Relaxed point defects in CdBeTe2 (Pna21)

Each is one defect in a periodic cell, named by the atoms that it adds and removes. Nearby atoms may have rearranged, and its site needn't be the most stable one. Unless it was free, the lattice is the bulk crystal's, which may come from another functional.

Sb in place of one Te atom (Be24Cd24SbTe47, charge -1), relaxed in r2SCAN+rVV10:
96
Lattice="-7.3258 -8.611 -7.0442 -7.3258 8.611 -7.0442 14.6516 0 -7.0442" pbc="T T T"
Cd 3 -3.251 -17.601
Cd -0.653 -1.083 -17.614
Be -4.226 1.071 -17.59
Be 3.128 1.091 -17.58
Te 0.773 1.237 -16.905
Te 0.412 -3.437 -16.51
Te -3.245 -0.89 -16.509
Te 4.08 -0.891 -16.516
Cd 4.322 -5.379 -14.087
Be 0.536 -3.22 -14.06
Be -10.459 -1.089 -14.057
Be -3.126 -1.089 -14.06
Be 4.203 -1.089 -14.062
Cd -6.672 1.07 -14.086
Cd 0.65 1.092 -14.104
Cd -2.98 3.241 -14.114
Cd 4.301 3.247 -14.119
Be 0.529 5.386 -14.076
Te -4.443 -3.045 -13.366
Te 2.882 -3.044 -13.365
Te -8.106 -1.264 -13.369
Te -0.775 -1.26 -13.374
Te 6.538 -1.259 -13.363
Te 2.882 5.568 -13.358
Te 6.543 7.343 -13.378
Te 3.22 -7.735 -12.999
Te -0.421 -5.202 -12.991
Te 6.896 -5.185 -12.991
Te -11.423 0.883 -12.994
Te -4.087 0.889 -12.998
Te 3.23 0.885 -12.996
Te -7.758 3.42 -12.99
Te -0.43 3.418 -12.952
Te 6.887 3.419 -12.992
Cd -4.326 -3.251 -10.559
Cd 3.036 -3.238 -10.552
Cd -7.984 -1.07 -10.558
Cd -0.649 -1.078 -10.571
Cd -4.328 5.361 -10.576
Cd 3.014 5.359 -10.567
Cd -0.672 7.533 -10.567
Be -7.867 -5.405 -10.54
Be -0.539 -5.404 -10.541
Be 6.786 -5.392 -10.526
Cd 10.162 -3.268 -10.518
Cd 6.744 -1.217 -10.518
Be -4.197 1.079 -10.548
Be 3.117 1.077 -10.541
Be 10.439 1.075 -10.528
Be -7.865 3.193 -10.538
Be -0.549 3.2 -10.523
Be 6.794 3.196 -10.54
Te 4.416 -5.609 -9.868
Te 8.085 1.243 -9.869
Te -10.2 3.039 -9.868
Te 0.758 -7.362 -9.842
Te -2.886 -5.582 -9.844
Te -6.535 1.253 -9.849
Te 0.769 1.257 -9.84
Te -2.898 3.032 -9.837
Te 4.44 3.023 -9.843
Te -6.908 -3.432 -9.476
Te 0.429 -3.433 -9.476
Te -3.234 -0.889 -9.477
Te 4.091 -0.868 -9.479
Te 11.403 -0.901 -9.479
Te -6.906 5.174 -9.475
Te 0.421 5.18 -9.464
Te -3.254 7.72 -9.461
Sb 7.703 -3.494 -9.412
Cd 7.969 1.045 -7.08
Cd -6.687 -7.535 -7.049
Cd -3.026 -5.359 -7.035
Be -6.791 -3.205 -7.017
Be 0.536 -3.222 -7.024
Be -3.132 -1.098 -7.022
Be 4.202 -1.089 -7.036
Be 11.517 -1.095 -7.032
Cd -6.688 1.053 -7.04
Cd 0.654 1.057 -7.041
Cd -3.023 3.23 -7.033
Cd 4.321 3.231 -7.041
Be -6.799 5.388 -7.023
Be 0.534 5.392 -7.018
Te -4.441 -3.035 -6.318
Te 2.885 -3.048 -6.335
Te -0.78 -1.271 -6.328
Te 6.54 -1.265 -6.313
Te -4.451 5.569 -6.321
Te -4.097 0.873 -5.944
Te 3.235 0.877 -5.946
Te -0.431 3.418 -5.946
Cd -0.673 -1.074 -3.518
Be 3.125 1.082 -3.499
Te 0.78 1.257 -2.811
Te -2.889 3.03 -2.806

Sb in place of one Te atom (Be24Cd24SbTe47, charge +1), relaxed in r2SCAN+rVV10:
96
Lattice="-7.3258 -8.611 -7.0442 -7.3258 8.611 -7.0442 14.6516 0 -7.0442" pbc="T T T"
Cd 3.04 -3.244 -17.615
Cd -0.644 -1.101 -17.64
Be -4.133 1.086 -17.598
Be 3.172 1.071 -17.598
Te 0.817 1.194 -16.907
Te 0.454 -3.431 -16.522
Te -3.222 -0.887 -16.527
Te 4.131 -0.888 -16.52
Cd 4.339 -5.359 -14.101
Be 0.556 -3.218 -14.072
Be -10.439 -1.084 -14.073
Be -3.112 -1.084 -14.073
Be 4.226 -1.082 -14.069
Cd -6.662 1.064 -14.092
Cd 0.669 1.066 -14.098
Cd -2.982 3.246 -14.085
Cd 4.331 3.247 -14.094
Be 0.472 5.387 -14.037
Te -4.421 -3.038 -13.381
Te 2.91 -3.036 -13.378
Te -8.085 -1.268 -13.386
Te -0.764 -1.266 -13.383
Te 6.576 -1.268 -13.368
Te 2.875 5.57 -13.399
Te 6.544 7.339 -13.399
Te 3.26 -7.714 -12.995
Te -0.406 -5.186 -13.001
Te 6.932 -5.203 -13.021
Te -11.397 0.882 -13.004
Te -4.075 0.888 -13.003
Te 3.26 0.884 -13
Te -7.738 3.428 -13.007
Te 6.915 3.424 -13.007
Te -0.413 3.403 -12.947
Be -7.829 -5.395 -10.558
Be -0.492 -5.383 -10.558
Be 6.939 -5.441 -10.588
Cd -4.279 -3.25 -10.581
Cd 3.05 -3.23 -10.579
Cd 10.265 -3.216 -10.632
Cd -7.94 -1.06 -10.586
Cd -0.642 -1.054 -10.582
Be -4.179 1.096 -10.559
Be 3.192 1.066 -10.552
Be 10.483 1.09 -10.554
Be -7.849 3.247 -10.568
Be 6.814 3.227 -10.557
Cd -4.274 5.361 -10.579
Cd 3.023 5.361 -10.594
Cd 6.842 -1.131 -10.548
Be -0.495 3.2 -10.518
Cd -0.603 7.577 -10.542
Te -2.855 -5.582 -9.861
Te -6.548 1.287 -9.863
Te 8.13 1.284 -9.861
Te 4.462 3.038 -9.863
Te -10.241 3.078 -9.86
Te 0.835 -7.311 -9.845
Te 4.536 -5.529 -9.846
Te 0.826 1.24 -9.837
Te -2.862 3.027 -9.839
Te -6.873 -3.423 -9.494
Te 0.456 -3.409 -9.485
Te -3.233 -0.874 -9.484
Te 4.183 -0.901 -9.484
Te 11.407 -0.898 -9.486
Te -6.875 5.194 -9.488
Te 0.45 5.189 -9.472
Te -3.206 7.724 -9.476
Sb 7.709 -3.476 -9.391
Cd -6.658 -7.562 -7.07
Cd -2.997 -5.377 -7.063
Be -6.787 -3.219 -7.054
Cd -6.665 1.055 -7.061
Cd 7.993 1.066 -7.061
Cd 4.336 3.248 -7.059
Be 0.549 -3.214 -7.037
Be -3.119 -1.068 -7.041
Be 4.215 -1.078 -7.034
Be 11.512 -1.075 -7.038
Cd 0.665 1.062 -7.04
Cd -3.006 3.255 -7.04
Be -6.784 5.39 -7.038
Be 0.557 5.391 -7.028
Te -4.423 -3.04 -6.368
Te 2.904 -3.038 -6.335
Te -0.767 -1.266 -6.34
Te 6.557 -1.243 -6.288
Te -4.436 5.581 -6.331
Te -4.079 0.889 -5.958
Te 3.258 0.888 -5.962
Te -0.412 3.423 -5.958
Cd -0.644 -1.067 -3.54
Be 3.166 1.071 -3.519
Te 0.801 1.258 -2.825
Te -2.854 3.036 -2.814

Sb in place of one Te atom (Be24Cd24SbTe47, atomic moments summing to 0.5 μB), relaxed in r2SCAN+rVV10:
96
Lattice="-7.3258 -8.611 -7.0442 -7.3258 8.611 -7.0442 14.6516 0 -7.0442" pbc="T T T"
Cd 3.015 -3.233 -17.612
Cd -0.65 -1.085 -17.621
Be -4.192 1.077 -17.591
Be 3.128 1.095 -17.591
Te 0.781 1.236 -16.901
Te 4.388 3.089 -16.909
Te 0.433 -3.428 -16.516
Te -3.234 -0.892 -16.518
Te 4.101 -0.874 -16.522
Cd 4.328 -5.372 -14.095
Be 0.545 -3.216 -14.066
Be -10.448 -1.085 -14.067
Be -3.119 -1.088 -14.066
Be 4.211 -1.087 -14.069
Cd -6.667 1.07 -14.092
Cd 0.659 1.08 -14.095
Cd -2.984 3.238 -14.093
Cd 4.32 3.248 -14.098
Be 0.52 5.38 -14.042
Te -4.435 -3.041 -13.375
Te 2.892 -3.038 -13.376
Te -8.098 -1.263 -13.38
Te -0.769 -1.26 -13.379
Te 6.56 -1.262 -13.379
Te 2.883 5.573 -13.372
Te 6.547 7.348 -13.381
Te 3.241 -7.725 -12.996
Te -0.413 -5.192 -12.995
Te 6.909 -5.194 -13.01
Te -11.411 0.886 -12.998
Te -4.084 0.887 -12.999
Te 3.248 0.883 -13.001
Te -7.747 3.43 -12.997
Te 6.906 3.422 -13.001
Te -0.422 3.409 -12.947
Be -7.847 -5.4 -10.551
Be 6.813 -5.413 -10.56
Cd -4.308 -3.244 -10.572
Cd 3.024 -3.244 -10.57
Cd 10.23 -3.162 -10.603
Cd -7.965 -1.068 -10.575
Cd -0.652 -1.07 -10.576
Cd 6.843 -1.123 -10.576
Be -4.202 1.098 -10.552
Be 6.801 3.218 -10.551
Cd -4.304 5.362 -10.578
Cd 3.01 5.359 -10.569
Cd -0.645 7.543 -10.556
Be -0.519 -5.397 -10.547
Be 3.176 1.061 -10.549
Be 10.469 1.108 -10.543
Be -7.884 3.237 -10.549
Be -0.516 3.186 -10.517
Te -2.871 -5.575 -9.855
Te 4.448 -5.583 -9.855
Te -6.561 1.28 -9.856
Te 8.127 1.281 -9.854
Te 4.457 3.029 -9.852
Te 0.789 -7.347 -9.846
Te 0.818 1.229 -9.84
Te -2.875 3.03 -9.839
Te -6.893 -3.428 -9.487
Te 0.432 -3.419 -9.476
Te -3.241 -0.873 -9.483
Te 4.183 -0.916 -9.489
Te 11.419 -0.871 -9.476
Te -6.894 5.19 -9.479
Te 0.429 5.178 -9.469
Te -3.235 7.724 -9.472
Sb 7.698 -3.503 -9.396
Cd -6.668 -7.547 -7.062
Cd -3.001 -5.372 -7.051
Cd -6.665 1.064 -7.054
Cd 7.985 1.06 -7.058
Be -6.789 -3.217 -7.042
Be 0.543 -3.211 -7.028
Be -3.124 -1.076 -7.034
Be 4.218 -1.094 -7.032
Be 11.522 -1.086 -7.025
Cd 0.664 1.065 -7.042
Cd -3.007 3.247 -7.041
Cd 4.33 3.242 -7.048
Be -6.788 5.397 -7.027
Be 0.545 5.395 -7.024
Te -4.436 -3.035 -6.357
Te 2.892 -3.041 -6.335
Te -0.777 -1.261 -6.336
Te 6.554 -1.257 -6.308
Te -4.443 5.578 -6.328
Te -4.083 0.889 -5.95
Te 3.252 0.88 -5.962
Te -0.419 3.422 -5.954
Cd -0.649 -1.071 -3.535
Be 3.143 1.082 -3.511
Te 0.792 1.256 -2.821
Te -2.866 3.051 -2.809

Cu in place of one Cd atom (Be12Cd11CuTe24, charge +3), relaxed in r2SCAN+rVV10:
48
Lattice="-7.3258 0 7.0442 0 -8.611 7.0442 7.3258 8.611 7.0442" pbc="T T T"
Cd -0.645 -1.071 3.481
Te 0.723 1.247 4.298
Te 0.423 -3.424 4.616
Te -3.231 -0.888 4.621
Be 0.532 -3.268 7.039
Be -3.179 -1.081 7.031
Cd 4.311 3.237 7.048
Cd 0.651 1.074 7.101
Te 6.721 7.519 7.731
Te -4.394 -3.068 7.798
Te -0.822 -1.286 7.775
Te 2.933 5.587 7.779
Te -0.306 -5.362 8.11
Te -4.309 0.891 8.106
Te -0.459 3.441 8.148
Te 3.232 0.879 8.17
Be -0.523 -5.421 10.545
Be -4.243 -7.533 10.61
Cd 3.044 -3.257 10.583
Cd -4.296 -3.231 10.604
Cd -0.664 -1.081 10.588
Be 3.096 1.043 10.608
Be -4.267 1.074 10.558
Be -0.56 3.197 10.58
Be 6.791 3.181 10.594
Cd 3.021 5.341 10.569
Te -2.899 -5.583 11.3
Te 0.746 1.268 11.304
Te -2.906 3.004 11.287
Te 4.43 3.002 11.328
Te 0.439 -3.432 11.653
Te 4.118 -0.873 11.702
Te -3.257 -0.845 11.676
Te 0.442 5.187 11.676
Cu -6.671 -7.519 14.109
Cd -3.054 -5.368 14.114
Be 0.565 -3.177 14.091
Be -3.088 -1.025 14.114
Be 4.282 -1.033 14.115
Cd 0.633 1.098 14.095
Cd 4.362 3.188 14.114
Be 0.583 5.402 14.099
Te -4.455 -3.012 14.818
Te -0.746 -1.264 14.833
Te 3.22 0.873 15.234
Te -0.432 3.455 15.224
Cd -0.615 -1.035 17.632
Te 0.745 1.261 18.576

Cu in place of one Cd atom (Be24Cd23CuTe48, charge -1), relaxed in r2SCAN+rVV10:
96
Lattice="-7.3258 -8.611 -7.0442 -7.3258 8.611 -7.0442 14.6516 0 -7.0442" pbc="T T T"
Cd -0.643 -1.065 -17.721
Be 3.111 1.077 -17.66
Cd 3.016 -3.253 -17.621
Be -4.187 1.084 -17.602
Te 0.781 1.255 -16.894
Te 0.423 -3.405 -16.528
Te -3.21 -0.883 -16.528
Te 4.084 -0.878 -16.535
Cd 4.432 -5.372 -14.062
Be 0.548 -3.214 -14.076
Be -3.115 -1.084 -14.075
Be 4.206 -1.09 -14.079
Be -10.491 -1.04 -14.051
Cd -6.677 1.073 -14.092
Cd 0.671 1.073 -14.106
Cd -2.986 3.243 -14.113
Cd 4.323 3.244 -14.116
Be 0.558 5.402 -14.082
Te 6.65 7.512 -13.467
Te 2.9 -3.053 -13.387
Te -4.442 -3.031 -13.37
Te -0.764 -1.258 -13.373
Te 6.554 -1.286 -13.382
Te -8.121 -1.248 -13.372
Te 2.914 5.588 -13.387
Te 7.03 -5.339 -13.055
Te -11.619 0.864 -13.056
Te 3.248 -7.716 -13.007
Te -0.429 -5.185 -12.999
Te -4.08 0.892 -13.004
Te 3.252 0.888 -12.997
Te -7.771 3.425 -13
Te -0.407 3.43 -12.991
Te 6.897 3.459 -12.997
Be 6.82 -5.41 -10.615
Cd -4.318 -3.255 -10.559
Cd 3.017 -3.243 -10.581
Cd 10.351 -3.235 -10.58
Cd -7.974 -1.076 -10.565
Cd -0.647 -1.066 -10.57
Cd 6.683 -1.075 -10.579
Cd -4.333 5.374 -10.555
Cd 3.013 5.378 -10.583
Cd -0.658 7.547 -10.571
Be -7.831 -5.444 -10.502
Be -0.538 -5.398 -10.543
Be -4.195 1.088 -10.546
Be 3.135 1.089 -10.548
Be 10.463 1.084 -10.541
Be -7.857 3.219 -10.548
Be -0.529 3.218 -10.542
Be 6.795 3.227 -10.548
Te 0.79 -7.347 -9.855
Te 4.464 -5.577 -9.877
Te 0.785 1.265 -9.851
Te 8.104 1.265 -9.863
Te -10.212 3.022 -9.876
Te -2.881 -5.577 -9.837
Te -6.543 1.263 -9.845
Te -2.879 3.039 -9.848
Te 4.444 3.04 -9.846
Te -6.899 -3.43 -9.467
Te 0.431 -3.423 -9.473
Te 7.759 -3.431 -9.492
Te -3.232 -0.884 -9.474
Te 4.095 -0.88 -9.47
Te 11.434 -0.883 -9.478
Te -6.92 5.205 -9.479
Te 0.431 5.192 -9.47
Te -3.237 7.734 -9.472
Cu -6.669 -7.53 -7.064
Cd 7.999 1.076 -7.057
Cd -3.064 -5.449 -7.012
Be -6.79 -3.279 -7.003
Be 0.533 -3.213 -7.017
Be -3.12 -1.088 -7.015
Be 4.2 -1.083 -7.014
Be 11.607 -1.064 -7.017
Cd -6.687 1.076 -7.036
Cd 0.65 1.066 -7.043
Cd 4.307 3.233 -7.039
Cd -2.999 3.253 -7.034
Be 0.526 5.402 -7.01
Be -6.807 5.469 -7.021
Te -4.43 -3.045 -6.338
Te 2.889 -3.047 -6.325
Te -0.773 -1.26 -6.306
Te 6.559 -1.257 -6.338
Te -4.443 5.579 -6.336
Te -4.091 0.889 -5.954
Te 3.225 0.881 -5.93
Te -0.416 3.417 -5.926
Cd -0.594 -0.975 -3.49
Be 3.075 1.098 -3.462
Te -2.878 3.032 -2.794
Te 0.796 1.286 -2.612

Cu in place of one Cd atom (Be24Cd23CuTe48, atomic moments summing to 0.7 μB), relaxed in r2SCAN+rVV10:
96
Lattice="-7.3258 -8.611 -7.0442 -7.3258 8.611 -7.0442 14.6516 0 -7.0442" pbc="T T T"
Cd -0.633 -1.069 -17.686
Cd 3.017 -3.252 -17.61
Be -4.171 1.086 -17.595
Be 3.106 1.076 -17.63
Te 0.781 1.252 -16.87
Te 0.427 -3.412 -16.518
Te -3.207 -0.884 -16.524
Te 4.086 -0.878 -16.526
Cd 4.422 -5.382 -14.071
Be 0.553 -3.227 -14.067
Be -10.517 -1.053 -14.059
Be -3.111 -1.086 -14.07
Be 4.207 -1.09 -14.07
Cd -6.657 1.072 -14.093
Cd 0.67 1.069 -14.076
Cd -2.97 3.245 -14.109
Cd 4.328 3.239 -14.106
Be 0.569 5.41 -14.077
Te 2.917 -3.063 -13.376
Te -4.45 -3.024 -13.366
Te -0.758 -1.268 -13.362
Te 6.555 -1.286 -13.371
Te -8.14 -1.224 -13.362
Te 2.941 5.598 -13.375
Te 6.69 7.506 -13.437
Te 3.26 -7.715 -12.999
Te 7.04 -5.337 -13.046
Te -0.429 -5.192 -12.991
Te -11.622 0.883 -13.041
Te -4.064 0.897 -13
Te 3.259 0.885 -12.988
Te -7.779 3.41 -12.996
Te -0.391 3.438 -12.985
Te 6.903 3.45 -12.991
Be 6.839 -5.411 -10.596
Cd -4.311 -3.246 -10.56
Cd 3.018 -3.242 -10.567
Cd 10.353 -3.237 -10.567
Cd -7.97 -1.071 -10.553
Cd -0.642 -1.066 -10.56
Cd 6.683 -1.072 -10.568
Cd -4.323 5.364 -10.557
Cd 3.016 5.371 -10.569
Cd -0.647 7.545 -10.564
Be -7.82 -5.435 -10.5
Be -0.528 -5.401 -10.539
Be -4.186 1.086 -10.542
Be 3.143 1.088 -10.539
Be 10.474 1.085 -10.538
Be -7.852 3.208 -10.542
Be -0.52 3.219 -10.537
Be 6.804 3.221 -10.541
Te 0.8 -7.349 -9.852
Te 4.476 -5.57 -9.873
Te 8.116 1.261 -9.853
Te -10.21 3.021 -9.87
Te -2.883 -5.577 -9.834
Te -6.534 1.261 -9.84
Te 0.792 1.265 -9.849
Te -2.871 3.036 -9.845
Te 4.451 3.038 -9.836
Te -6.893 -3.425 -9.466
Te 0.431 -3.426 -9.469
Te 7.763 -3.427 -9.484
Te -3.226 -0.885 -9.467
Te 4.097 -0.883 -9.461
Te 11.446 -0.883 -9.475
Te -6.911 5.194 -9.474
Te 0.431 5.194 -9.461
Te -3.235 7.727 -9.47
Cu -6.673 -7.528 -7.058
Cd 7.998 1.074 -7.051
Cd -3.065 -5.417 -7.023
Be -6.794 -3.266 -7.01
Be 0.527 -3.219 -7.017
Be -3.119 -1.082 -7.013
Be 4.197 -1.084 -7.008
Be 11.612 -1.045 -7.025
Cd -6.677 1.07 -7.031
Cd 0.655 1.069 -7.045
Cd -2.985 3.238 -7.034
Cd 4.303 3.238 -7.032
Be -6.795 5.443 -7.021
Be 0.511 5.407 -7.005
Te 2.888 -3.058 -6.323
Te -4.435 -3.042 -6.326
Te -0.768 -1.261 -6.306
Te 6.563 -1.256 -6.326
Te -4.437 5.564 -6.331
Te -4.085 0.887 -5.947
Te 3.229 0.883 -5.923
Te -0.407 3.417 -5.917
Cd -0.588 -1.002 -3.499
Be 3.092 1.086 -3.464
Te -2.867 3.035 -2.791
Te 0.787 1.27 -2.612

Tl in place of one Cd atom (Be12Cd11Te24Tl, charge +1), relaxed in r2SCAN+rVV10:
48
Lattice="-7.3258 0 7.0442 0 -8.611 7.0442 7.3258 8.611 7.0442" pbc="T T T"
Cd -0.644 -1.076 3.57
Te 0.747 1.258 4.239
Te 0.455 -3.433 4.614
Te -3.24 -0.878 4.62
Be 0.582 -3.193 7.047
Cd 4.319 3.229 7.028
Be -3.092 -1.092 7.051
Cd 0.668 1.089 7.052
Te -0.741 -1.266 7.746
Te 2.918 5.57 7.745
Te -4.397 -3.029 7.767
Te 6.56 7.283 7.782
Te -4.045 0.889 8.144
Te 3.249 0.877 8.14
Te -0.427 3.434 8.147
Te -0.463 -5.149 8.153
Cd 3.018 5.374 10.54
Be -4.184 -7.531 10.589
Be -0.549 -5.412 10.619
Cd -4.289 -3.225 10.568
Cd 3.019 -3.241 10.571
Cd -0.649 -1.077 10.557
Be -4.225 1.085 10.618
Be 3.105 1.083 10.583
Be -0.549 3.204 10.588
Be 6.75 3.246 10.593
Te -2.903 -5.583 11.273
Te 0.747 1.257 11.272
Te -2.9 3.025 11.267
Te 4.413 3.031 11.264
Te 0.432 -3.431 11.652
Te -3.23 -0.864 11.67
Te 4.085 -0.863 11.67
Te 0.45 5.17 11.661
Tl -6.689 -7.546 14.062
Cd -2.988 -5.322 14.068
Be 0.56 -3.214 14.103
Be -3.102 -1.073 14.112
Be 4.188 -1.072 14.098
Cd 0.646 1.09 14.068
Cd 4.273 3.237 14.052
Be 0.604 5.38 14.094
Te -4.415 -3.023 14.811
Te -0.739 -1.264 14.778
Te 3.234 0.882 15.187
Te -0.426 3.449 15.201
Cd -0.691 -1.145 17.576
Te 0.73 1.243 18.243

Tl in place of one Cd atom (Be12Cd11Te24Tl, charge -1), loosely relaxed in r2SCAN+rVV10:
48
Lattice="-7.3258 0 7.0442 0 -8.611 7.0442 7.3258 8.611 7.0442" pbc="T T T"
Cd -0.725 -1.122 3.495
Te 0.738 1.232 4.134
Te 0.429 -3.464 4.566
Te -3.279 -0.801 4.665
Be 0.612 -3.365 7.019
Cd 0.606 1.04 6.973
Be -3.027 -1.097 7.103
Cd 4.257 3.291 7.105
Tl -6.157 0.783 7.238
Te -4.474 -2.978 7.741
Te -0.632 -1.426 7.653
Te 2.83 5.611 7.77
Te 6.391 7.195 7.778
Te -0.421 -5.269 8.084
Te 3.2 0.875 8.129
Te -0.364 3.447 8.117
Te -3.243 0.892 8.46
Be -4.304 -7.502 10.54
Be -0.563 -5.388 10.508
Cd -4.316 -3.218 10.534
Cd -0.71 -1.074 10.453
Be 6.745 3.193 10.528
Cd 2.977 -3.227 10.569
Be 3.062 1.097 10.574
Be -0.581 3.226 10.568
Cd 3.007 5.436 10.576
Be -4.165 1.101 10.663
Te -2.923 -5.585 11.229
Te 0.694 1.245 11.243
Te 4.385 3.054 11.249
Te -2.914 3.087 11.364
Te 0.389 -3.425 11.634
Te 4.061 -0.852 11.649
Te -3.243 -0.89 11.737
Te 0.418 5.187 11.652
Cd -2.974 -5.363 14.031
Be 0.531 -3.203 14.08
Be 4.132 -1.09 14.092
Cd 0.637 1.031 14.055
Cd 4.331 3.297 14.065
Be 0.463 5.369 14.107
Be -3.116 -1.095 14.151
Te -4.386 -3.084 14.804
Te -0.77 -1.286 14.804
Te 3.232 0.912 15.141
Te -0.459 3.368 15.137
Cd -0.656 -1.052 17.62
Te 0.693 1.285 18.271

Tl in place of one Cd atom (Be12Cd11Te24Tl, atomic moments summing to 0.6 μB), loosely relaxed in r2SCAN+rVV10:
48
Lattice="-7.3258 0 7.0442 0 -8.611 7.0442 7.3258 8.611 7.0442" pbc="T T T"
Cd -0.654 -1.089 3.547
Te 0.743 1.275 4.183
Te 0.451 -3.441 4.623
Te -3.24 -0.854 4.635
Cd 0.654 1.127 7
Cd 4.305 3.253 7.041
Be 0.582 -3.167 7.066
Be -3.093 -1.069 7.074
Te -0.724 -1.229 7.721
Te -4.424 -3.018 7.755
Te 2.883 5.574 7.76
Te 6.498 7.182 7.804
Te 3.234 0.882 8.13
Te -0.431 3.45 8.149
Te -0.504 -5.008 8.207
Te -3.982 0.891 8.181
Cd -0.655 -1.075 10.536
Be -4.198 -7.525 10.556
Be -0.562 -5.358 10.613
Cd -4.301 -3.23 10.554
Cd 3.023 -3.236 10.563
Be -4.195 1.089 10.602
Be 3.11 1.084 10.579
Be -0.544 3.215 10.59
Be 6.784 3.218 10.558
Cd 3.04 5.388 10.559
Te -2.909 -5.581 11.279
Te 0.751 1.258 11.268
Te -2.895 3.035 11.285
Te 4.436 3.03 11.256
Te 0.443 -3.409 11.677
Te -3.23 -0.867 11.678
Te 4.102 -0.865 11.665
Te 0.458 5.178 11.655
Tl -6.731 -7.526 14.115
Cd -3.006 -5.352 14.076
Be 0.547 -3.206 14.118
Be -3.1 -1.07 14.113
Be 4.199 -1.11 14.1
Cd 0.686 1.054 14.077
Cd 4.309 3.266 14.05
Be 0.564 5.355 14.096
Te -4.401 -3.027 14.805
Te -0.749 -1.268 14.788
Te 3.293 0.883 15.155
Te -0.428 3.399 15.16
Cd -0.651 -1.101 17.598
Te 0.76 1.255 18.195

Na in place of one Cd atom (Be24Cd23NaTe48, charge -1), relaxed in r2SCAN+rVV10:
96
Lattice="-7.3258 -8.611 -7.0442 -7.3258 8.611 -7.0442 14.6516 0 -7.0442" pbc="T T T"
Cd -0.648 -1.061 -17.658
Cd 3.02 -3.248 -17.611
Be -4.197 1.087 -17.586
Be 3.162 1.09 -17.589
Te 0.781 1.279 -16.918
Te 0.429 -3.412 -16.514
Te -3.223 -0.878 -16.514
Te 4.099 -0.884 -16.502
Cd 4.365 -5.359 -14.079
Be 0.548 -3.209 -14.067
Be -3.121 -1.082 -14.066
Be 4.205 -1.077 -14.058
Cd -6.689 1.077 -14.085
Cd 0.648 1.072 -14.124
Cd -3.027 3.245 -14.082
Cd 4.328 3.256 -14.074
Be -10.437 -1.064 -14.041
Be 0.527 5.39 -14.048
Te -4.422 -3.041 -13.369
Te 2.892 -3.036 -13.378
Te -8.077 -1.279 -13.384
Te -0.774 -1.26 -13.374
Te 6.556 -1.212 -13.376
Te 2.858 5.561 -13.361
Te 6.497 7.261 -13.373
Te 3.263 -7.728 -12.99
Te -0.417 -5.18 -12.992
Te -4.098 0.882 -12.993
Te 3.226 0.892 -12.996
Te -7.753 3.443 -12.999
Te -0.444 3.416 -12.987
Te 6.913 3.393 -12.985
Te 6.887 -5.085 -12.945
Te -11.338 0.879 -12.946
Be -7.838 -5.399 -10.574
Cd -4.321 -3.247 -10.557
Cd 3.019 -3.249 -10.582
Cd 10.342 -3.239 -10.578
Cd -7.974 -1.064 -10.578
Cd -0.646 -1.055 -10.568
Cd 6.692 -1.059 -10.577
Cd -4.312 5.382 -10.558
Cd 3.031 5.378 -10.569
Cd -0.665 7.555 -10.561
Be -0.535 -5.384 -10.539
Be 6.782 -5.349 -10.544
Be -4.202 1.09 -10.545
Be 3.128 1.087 -10.546
Be 10.464 1.089 -10.538
Be -7.856 3.233 -10.548
Be -0.535 3.217 -10.538
Be 6.802 3.222 -10.537
Te -2.879 -5.573 -9.85
Te -6.549 1.275 -9.858
Te -2.888 3.041 -9.852
Te 4.449 3.039 -9.857
Te 0.777 -7.339 -9.848
Te 4.435 -5.571 -9.836
Te 0.783 1.27 -9.839
Te 8.113 1.272 -9.844
Te -10.199 3.049 -9.831
Te -6.906 -3.416 -9.465
Te 0.438 -3.414 -9.473
Te -3.234 -0.879 -9.474
Te 4.099 -0.888 -9.486
Te 11.425 -0.883 -9.473
Te -6.894 5.193 -9.473
Te 0.442 5.193 -9.486
Te -3.244 7.748 -9.464
Te 7.762 -3.407 -9.447
Cd -6.648 1.076 -7.059
Cd 4.335 3.253 -7.06
Na -6.697 -7.541 -7.014
Cd -3.026 -5.391 -7.036
Be -6.804 -3.179 -6.996
Be 0.548 -3.209 -7.021
Be -3.11 -1.083 -7.02
Be 4.216 -1.082 -7.038
Be 11.523 -1.123 -7.012
Cd 0.655 1.069 -7.027
Cd 8.003 1.069 -7.038
Cd -3.025 3.265 -7.049
Be -6.817 5.376 -7.01
Be 0.561 5.397 -7.038
Te -4.435 -3.027 -6.337
Te 2.894 -3.026 -6.323
Te -0.768 -1.268 -6.325
Te 6.555 -1.258 -6.323
Te -4.452 5.584 -6.328
Te 3.261 0.891 -5.986
Te -0.432 3.446 -5.981
Te -4.073 0.889 -5.949
Cd -0.621 -1.023 -3.509
Be 3.11 1.1 -3.535
Te 0.798 1.298 -2.866
Te -2.866 3.033 -2.802
